Relaxed crystal structures

Zr4Mo (I4/m), relaxed in r2SCAN:
{"group": "I4/m", "cell": {"a": 7.932, "c": 3.42}, "sites": [["Mo", "2a", 0, 0, 0], ["Zr", "8h", 0.2267, 0.4123, 0]]}

Zr4Mo (C2/m), relaxed in r2SCAN:
{"group": "C2/m", "cell": {"a": 14.199, "b": 4.816, "c": 3.133, "beta": 93.1}, "sites": [["Mo", "2a", 0, 0, 0], ["Zr", "4i", 0.1862, 0, 0.7759], ["Zr", "4i", 0.4074, 0, 0.6966]]}

Zr13Re2 (I4/m), relaxed in r2SCAN:
{"group": "I4/m", "cell": {"a": 7.898, "c": 10.515}, "sites": [["Zr", "2a", 0, 0, 0], ["Re", "4e", 0, 0, 0.3403], ["Zr", "8h", 0.2225, 0.4039, 0], ["Zr", "16i", 0.2232, 0.4151, 0.318]]}

Zr2Ti2Mo (R-3m), relaxed in r2SCAN:
{"group": "R-3m", "cell": {"a": 4.772, "c": 14.605}, "sites": [["Mo", "3a", 0, 0, 0], ["Ti", "6c", 0, 0, 0.174], ["Zr", "6c", 0, 0, 0.3964]]}

Zr3Nb2 (R-3m), relaxed in r2SCAN:
{"group": "R-3m", "cell": {"a": 4.957, "c": 14.821}, "sites": [["Zr", "3a", 0, 0, 0], ["Zr", "6c", 0, 0, 0.2095], ["Nb", "6c", 0, 0, 0.4132]]}

Zr4Mo (P-1), relaxed in r2SCAN:
{"group": "P-1", "cell": {"a": 5.828, "b": 5.704, "c": 7.036, "alpha": 73.61, "beta": 107.97, "gamma": 94.07}, "sites": [["Mo", "2i", 0.0932, 0.1881, 0.8712], ["Zr", "2i", 0.2747, 0.5881, 0.5389], ["Zr", "2i", 0.5115, 0.9971, 0.2323], ["Zr", "2i", 0.7191, 0.4289, 0.946], ["Zr", "2i", 0.9125, 0.8505, 0.6651]]}

Zr9Ru (P4/m), relaxed in r2SCAN:
{"group": "P4/m", "cell": {"a": 8.167, "c": 3.303}, "sites": [["Ru", "1a", 0, 0, 0], ["Zr", "1d", 0.5, 0.5, 0.5], ["Zr", "4k", 0.2612, 0.0976, 0.5], ["Zr", "4j", 0.185, 0.4188, 0]]}

Zr13Tc2 (I4/m), relaxed in r2SCAN:
{"group": "I4/m", "cell": {"a": 7.889, "c": 10.496}, "sites": [["Zr", "2a", 0, 0, 0], ["Tc", "4e", 0, 0, 0.3405], ["Zr", "8h", 0.2228, 0.4041, 0], ["Zr", "16i", 0.2229, 0.4161, 0.3182]]}

Zr4Mo (I4/m), relaxed in PBEsol:
{"group": "I4/m", "cell": {"a": 7.816, "c": 3.368}, "sites": [["Mo", "2a", 0, 0, 0], ["Zr", "8h", 0.2239, 0.4122, 0]]}
